Relaxed structures from a DFT study of these cases:
- H2 adsorbed on a full inhibitor layer of 3-hexyne (bound by hexyne + H* → C6H11*; 2.8 per nm²) on Cu2O(100) with 5.6 bridging OH per nm² (a model of copper's native oxide)
- the reaction C6H11O* + H2 → C6H12O + H* at a full inhibitor layer of 3-hexyne (bound by hexyne + H* → C6H11*; 2.8 per nm²) on Cu2O(100) with 5.6 bridging OH per nm² (a model of copper's native oxide)
- the reaction C6H11* + H2 → C6H12 + H* at a full inhibitor layer of 3-hexyne (bound by hexyne + H* → C6H11*; 2.8 per nm²) on Cu2O(100) with 5.6 bridging OH per nm² (a model of copper's native oxide)

They can include metastable forms and reference structures, such as a clean host or a free molecule. Learned potentials proposed many of the starting structures, and made any amorphous part.

A slab (C18Cu64H46O40), relaxed in r2SCAN+rVV10 with the first 56 atoms held:
168
Lattice="11.9648 0 0 0 11.9648 0 0 0 30" pbc="T T F"
H 2.984 0.804 6.008
H 8.967 0.816 6.012
H 5.975 3.802 6.002
H 11.955 3.81 6.005
H 2.991 6.791 6.003
H 8.97 6.787 6
H -0.001 9.783 6.015
H 5.982 9.79 6.003
O 5.976 2.989 6.521
O 11.957 2.994 6.521
O 2.989 5.976 6.522
O 8.971 5.975 6.521
O 5.98 8.975 6.521
O 11.962 8.967 6.53
O 2.984 11.954 6.526
O 8.966 11.963 6.525
Cu 1.565 0.014 7.71
Cu 4.402 0.014 7.711
Cu 7.549 0.019 7.712
Cu 10.384 0.017 7.71
Cu 1.411 3.013 7.706
Cu 4.558 3.011 7.706
Cu 7.394 3.013 7.707
Cu 10.54 3.014 7.707
Cu 1.57 6.001 7.706
Cu 4.406 5.999 7.708
Cu 7.552 5.999 7.706
Cu 10.388 6.001 7.708
Cu 1.416 8.988 7.714
Cu 4.563 8.997 7.706
Cu 7.397 8.995 7.708
Cu 10.542 8.988 7.713
O 5.975 0.001 8.656
O 2.984 2.988 8.651
O 8.967 2.99 8.653
O 5.98 5.982 8.652
O 11.962 5.983 8.652
O 2.992 8.972 8.655
O 8.968 8.971 8.656
O 11.957 11.963 8.655
Cu 2.983 1.487 9.714
Cu 5.978 1.505 9.71
Cu 8.969 1.488 9.714
Cu 11.958 1.503 9.708
Cu 2.985 4.491 9.708
Cu 5.98 4.481 9.716
Cu 8.97 4.493 9.71
Cu 11.96 4.482 9.714
Cu 2.989 7.469 9.715
Cu 5.978 7.486 9.708
Cu 8.969 7.469 9.718
Cu 11.961 7.485 9.71
Cu 2.986 10.476 9.71
Cu 5.977 10.464 9.717
Cu 8.969 10.476 9.71
Cu 11.958 10.46 9.715
O 0.049 2.991 10.778
O 5.938 2.992 10.785
O 2.934 5.981 10.779
O 9.035 5.978 10.792
O 0.046 8.968 10.806
O 5.936 8.97 10.798
O 2.969 11.961 10.808
O 8.955 11.958 10.776
Cu 7.444 0.014 11.813
Cu 7.465 2.981 11.81
Cu 10.505 2.956 11.816
Cu 7.518 5.936 11.83
Cu 4.45 5.969 11.802
Cu 7.475 8.921 11.824
Cu 10.448 11.921 11.833
Cu 1.468 0.005 11.865
Cu 4.474 0.017 11.857
Cu 4.477 2.939 11.903
Cu 1.523 2.989 11.872
Cu 1.488 5.944 11.903
Cu 10.503 5.944 11.906
Cu 10.519 8.897 11.889
Cu 4.452 9.036 11.907
Cu 1.487 9.048 11.957
O 8.989 2.948 12.838
O 5.967 5.928 12.821
O 5.977 0.086 12.904
O 8.979 8.818 12.901
O 11.925 11.922 12.91
O 2.99 2.949 12.98
O 0.024 5.908 12.999
O 2.979 9.13 13.033
Cu 9.046 4.561 13.728
Cu 6.109 10.4 13.74
Cu 8.907 1.378 13.795
Cu 6.189 1.668 13.836
Cu 6.01 4.386 13.817
Cu 6.055 7.51 13.751
Cu 8.888 10.422 13.802
Cu 11.69 1.529 13.859
Cu 11.806 4.34 13.94
Cu 3.08 4.553 13.862
Cu 8.821 7.293 13.928
Cu 3.095 7.499 13.864
Cu 11.925 7.504 13.897
Cu 11.818 10.377 13.888
Cu 2.356 1.59 14.036
Cu 3.588 10.458 14.21
O 6.146 8.941 14.911
O 8.679 11.888 14.913
H 4.313 0.737 15.007
O 3.143 6.022 14.977
O 11.56 2.917 15.099
O 6.119 3.043 15.077
O 8.942 5.85 15.092
O 11.861 8.944 15.066
O 1.824 0.401 15.357
H 6.991 8.938 15.381
H 6.963 3.185 15.539
H 3.969 6.009 15.476
C 4.123 11.784 15.584
H 9.328 11.851 15.625
H 0.343 2.83 15.704
H 6.551 6.471 15.893
C 2.756 11.642 15.916
H 6.197 11.473 15.98
H 9.533 3.676 16.175
C 8.303 5.349 16.196
H 10.861 6.807 16.181
C 11.235 8.894 16.279
H 10.954 10.942 16.298
H 1.393 7.122 16.44
C 5.255 11.47 16.542
H 1.55 10.027 16.563
C 8.7 4.16 16.689
C 7.209 6.212 16.737
H 8.398 8.04 16.725
C 11.266 7.532 16.9
C 10.767 10.017 16.851
H 5.161 10.462 16.954
C 2.275 10.719 17
H 5.414 1.552 17.228
C 0.72 7.118 17.299
H 6.604 5.646 17.446
C 7.714 7.499 17.388
H 3.108 10.125 17.381
H 8.12 10.614 17.466
H 7.802 2.472 17.637
H 6.881 8.159 17.64
C 5.351 0.548 17.656
H 0.719 6.107 17.712
H 0.735 0.075 17.756
H 9.091 0.078 17.826
H 10.613 7.503 17.772
C 8.203 3.457 17.913
H 1.123 7.798 18.054
C 1.602 11.496 18.133
C 10.124 10.16 18.194
C 8.862 11.023 18.156
H 6.237 0.384 18.274
H 4.475 0.514 18.306
H 8.263 7.276 18.305
H 7.377 4 18.379
H 10.156 2.699 18.48
H 2.285 0.253 18.584
H 9.879 9.179 18.605
C 9.325 3.244 18.933
H 10.829 10.617 18.9
H 1.266 10.811 18.913
H 8.406 11.1 19.145
H 9.714 4.2 19.288
H 8.975 2.671 19.794
